Relaxed structures: C2/c NdB3O6(10-1) on Fd-3m Si(100)

1 cell of NdB3O6(10-1) on 4 of Si(100), with [010] along [011]; the film is strained by −2.6% and −5.0% in the plane and +3.4% along its normal. The learned potential PET-MAD placed the film on the substrate, for up to three pairs of terminations. DFT then relaxed up to 6 Å on each side of the interface, with the rest of the substrate held and the rest of the film rigid, and the same atoms of each slab alone.

The interface (36 B, 8 H, 12 Nd, 72 O and 68 Si atoms), relaxed in r2SCAN+rVV10:
196
Lattice="7.6806 0 0 0 7.6806 0 0 0 57.6" pbc="T T F"
H 1.923 1.66 7.079
H 5.763 1.66 7.079
H 1.923 5.5 7.079
H 5.763 5.5 7.079
H 1.915 3.691 8.229
H 5.755 3.691 8.229
H 1.915 7.531 8.229
H 5.755 7.531 8.229
Si 1.92 2.223 8.452
Si 5.76 2.223 8.452
Si 1.92 6.063 8.452
Si 5.76 6.063 8.452
Si 3.839 1.895 9.744
Si 7.679 1.895 9.744
Si 3.839 5.736 9.744
Si 7.679 5.736 9.744
Si 0 3.818 11.1
Si 3.841 3.818 11.1
Si 0 7.658 11.1
Si 3.841 7.658 11.1
Si 1.92 0.002 12.456
Si 5.76 0.002 12.456
Si 1.92 3.842 12.456
Si 5.76 3.842 12.456
Si 1.92 1.92 13.811
Si 5.76 1.92 13.811
Si 1.92 5.76 13.811
Si 5.76 5.76 13.811
Si 0 1.92 15.168
Si 3.84 1.92 15.168
Si 0 5.76 15.168
Si 3.84 5.76 15.168
Si 0 0 16.526
Si 3.84 0 16.526
Si 0 3.84 16.526
Si 3.84 3.84 16.526
Si 1.92 0 17.884
Si 5.76 0 17.884
Si 1.92 3.84 17.884
Si 5.76 3.84 17.884
Si 1.92 1.92 19.242
Si 5.76 1.92 19.242
Si 1.92 5.76 19.242
Si 5.76 5.76 19.242
Si 0 1.92 20.599
Si 3.84 1.92 20.599
Si 0 5.76 20.599
Si 3.84 5.76 20.599
Si 0 0 21.957
Si 3.84 0 21.957
Si 0 3.84 21.957
Si 3.84 3.84 21.957
Si 1.92 0 23.315
Si 5.76 0 23.315
Si 1.92 3.84 23.315
Si 5.76 3.84 23.315
Si 1.92 1.92 24.673
Si 5.76 1.92 24.673
Si 1.92 5.76 24.673
Si 5.76 5.76 24.673
Si 0.007 1.921 25.974
Si 0.005 5.769 25.983
Si 3.834 1.905 26.105
Si 3.828 5.751 26.106
Si 7.665 0.011 27.305
Si 7.646 3.839 27.289
Si 3.838 3.822 27.518
Si 3.839 7.665 27.526
Si 1.817 0.037 28.818
Si 5.847 3.796 28.787
Si 1.803 3.883 28.776
Si 5.857 7.594 28.779
Si 0.98 1.992 29.887
Si 1.05 5.789 29.931
Si 6.307 1.833 30.069
Si 6.34 5.679 30.101
O 1.85 5.83 31.6
O 1.061 2.093 31.733
O 2.784 3.609 31.709
O 0.275 7.562 31.913
B 2.922 4.958 31.989
B 7.664 1.226 32.19
O 4.243 0.641 32.585
B 1.908 2.913 32.651
O 3.981 5.334 32.652
B 1.234 6.779 32.679
Nd 4.978 2.938 32.842
Nd 5.817 6.676 32.947
B 3.058 0.788 33.166
O 6.925 1.508 33.296
O 6.592 4.401 33.327
O 2.168 7.49 33.449
O 2.706 2.087 33.551
O 1.231 3.776 33.558
B 0.186 4.654 33.554
O 0.507 6.008 33.658
B 6.817 1.393 34.898
O 5.66 2.21 35.081
O 4.175 3.889 35.096
O 6.484 7.649 35.085
O 4.855 6.147 35.185
B 3.88 5.221 35.404
O 0.307 1.647 35.547
O 2.692 5.46 35.906
Nd 1.92 3.118 36.02
B 5.062 3.094 36.016
O 0.182 4.671 35.959
Nd 1.008 7.033 36.021
B 5.629 6.995 36.069
O 2.754 0.785 36.242
B 6.742 4.879 36.624
B 3.938 1.063 36.744
O 5.798 3.942 36.917
O 4.959 0.188 36.975
O 4.185 2.415 36.983
O 6.468 6.202 37.013
O 0.427 0.39 38.296
O 0.802 2.726 38.334
O 1.687 6.26 38.322
O 2.567 4.089 38.355
B 7.658 1.669 38.607
B 2.753 5.454 38.558
O 3.907 5.824 39.06
O 6.498 1.779 39.203
O 3.953 1.161 39.335
B 1.628 3.416 39.286
Nd 4.786 3.409 39.263
B 1.142 7.207 39.257
Nd 5.666 7.212 39.279
O 6.542 4.798 39.486
B 2.793 1.27 39.931
B 0.016 5.169 39.988
O 1.969 0.217 40.207
O 2.34 2.547 40.244
O 1.079 4.361 40.22
O 0.205 6.534 40.189
O 6.407 0.472 41.612
O 5.528 2.643 41.579
O 4.267 4.453 41.553
O 4.642 6.789 41.591
B 6.594 1.837 41.815
B 3.818 5.733 41.864
O 0.067 2.207 42.317
Nd 1.826 3.595 42.536
B 4.982 3.59 42.514
O 2.658 5.842 42.46
Nd 0.946 7.473 42.52
B 5.468 7.48 42.543
O 0.112 5.225 42.592
O 2.701 1.181 42.743
B 3.857 1.552 43.245
B 6.633 5.334 43.188
O 4.045 2.917 43.446
O 4.92 0.744 43.477
O 5.809 4.281 43.464
O 6.18 6.611 43.501
O 0.427 0.836 44.81
O 0.802 3.172 44.848
O 1.687 6.707 44.837
O 2.567 4.535 44.869
B 7.659 2.125 45.133
B 2.763 5.897 45.064
O 3.933 6.247 45.536
O 6.498 2.275 45.722
Nd 5.666 0.007 45.837
O 3.936 1.562 45.815
B 1.629 3.856 45.805
Nd 4.778 3.865 45.834
B 1.142 7.658 45.782
O 6.534 5.32 45.941
B 2.782 1.721 46.409
B 0.012 5.629 46.46
O 1.941 0.701 46.733
O 2.381 3.004 46.752
O 1.031 4.776 46.752
O 0.232 6.975 46.752
O 4.011 4.894 48.135
O 6.305 1.047 48.172
O 5.579 3.275 48.179
O 4.739 7.124 48.177
B 6.562 2.378 48.443
B 3.78 6.219 48.492
O 0.072 2.656 48.956
B 5.414 0.31 49.13
B 4.907 4.145 49.117
O 2.644 6.482 49.125
Nd 0.9 0.299 49.163
Nd 1.784 4.147 49.187
O 4.625 1.139 49.938
O 5.688 4.99 49.914
B 3.671 2.069 50.044
O 3.987 3.427 49.996
B 6.652 5.915 50.022
O 6.347 7.271 50
O 0.3 5.676 50.118
O 2.339 1.842 50.154

The strained slab of C2/c NdB3O6(10-1) alone (36 B, 12 Nd and 72 O atoms), relaxed in r2SCAN+rVV10:
120
Lattice="7.6806 0 0 0 7.6806 0 0 0 32" pbc="T T F"
O 4.343 5.053 7.026
B 0.059 0.951 7.09
O 6.418 1.216 7.057
O 1.064 1.835 7.145
O 2.741 3.421 7.093
B 3.021 4.791 7.076
O 2.019 5.68 7.127
O 0.337 7.264 7.087
O 4.078 0.413 7.917
Nd 4.915 2.762 7.88
B 1.273 6.539 7.945
Nd 5.828 6.6 7.885
B 1.808 2.702 7.958
O 6.66 4.247 7.971
B 2.94 0.638 8.559
B 0.133 4.481 8.58
O 1.102 3.568 8.884
O 0.383 5.808 8.929
O 1.99 7.395 8.885
O 2.696 1.955 8.953
O 4.231 3.853 10.107
O 6.457 7.673 10.113
O 5.802 2.251 10.16
O 4.875 6.102 10.183
B 6.755 1.315 10.456
B 3.935 5.16 10.503
O 0.227 1.53 11.026
B 5.072 3.094 11.079
O 2.812 5.367 11.143
B 5.615 6.937 11.1
Nd 1.952 3.024 11.171
Nd 1.045 6.871 11.152
O 0.269 4.55 11.368
O 2.682 0.702 11.598
B 6.755 4.829 11.814
B 3.923 0.995 11.884
O 4.968 0.13 12.026
O 4.216 2.353 12.002
O 5.734 3.952 12.022
O 6.469 6.183 12.043
O 0.474 0.293 13.453
O 0.849 2.629 13.491
O 2.614 3.992 13.512
O 1.735 6.163 13.479
B 2.801 5.357 13.715
B 0.025 1.572 13.764
O 3.955 5.728 14.217
O 6.546 1.682 14.36
B 1.675 3.319 14.443
Nd 4.834 3.312 14.42
B 1.189 7.11 14.414
Nd 5.714 7.115 14.436
O 4 1.064 14.492
O 6.589 4.701 14.643
B 2.841 1.173 15.088
B 0.064 5.072 15.145
O 0.253 6.437 15.346
O 2.016 0.12 15.364
O 2.387 2.45 15.401
O 1.127 4.264 15.377
O 5.575 2.546 16.736
O 4.315 4.356 16.71
O 4.69 6.692 16.748
O 6.454 0.375 16.769
B 6.641 1.74 16.972
B 3.866 5.636 17.021
O 0.114 2.111 17.474
O 2.705 5.745 17.617
Nd 1.873 3.498 17.693
B 5.029 3.493 17.671
O 0.16 5.128 17.749
Nd 0.993 7.376 17.677
B 5.516 7.383 17.7
O 2.749 1.084 17.9
B 6.681 5.237 18.345
B 3.904 1.455 18.402
O 4.967 0.647 18.634
O 4.093 2.82 18.603
O 5.856 4.184 18.621
O 6.228 6.514 18.658
O 0.474 0.739 19.967
O 0.849 3.075 20.005
O 2.614 4.439 20.026
O 1.735 6.61 19.993
B 2.81 5.8 20.221
B 0.026 2.028 20.29
O 3.98 6.15 20.693
O 6.546 2.178 20.879
B 1.19 7.561 20.939
O 3.984 1.465 20.972
B 1.677 3.76 20.962
Nd 4.825 3.768 20.991
Nd 5.714 7.59 20.994
O 6.581 5.223 21.098
B 2.83 1.624 21.566
B 0.059 5.532 21.617
O 1.989 0.604 21.89
O 2.429 2.907 21.909
O 1.078 4.679 21.909
O 0.28 6.878 21.909
O 6.352 0.95 23.329
O 5.626 3.178 23.337
O 4.059 4.797 23.292
O 4.786 7.027 23.334
B 6.61 2.281 23.6
B 3.827 6.122 23.649
O 0.119 2.559 24.113
Nd 0.947 0.202 24.32
B 5.462 0.213 24.287
Nd 1.831 4.05 24.344
B 4.954 4.048 24.274
O 2.691 6.385 24.282
O 4.672 1.042 25.095
O 5.735 4.893 25.071
B 3.718 1.972 25.201
O 4.034 3.33 25.153
B 6.7 5.818 25.179
O 6.395 7.174 25.157
O 2.387 1.745 25.311
O 0.347 5.579 25.275
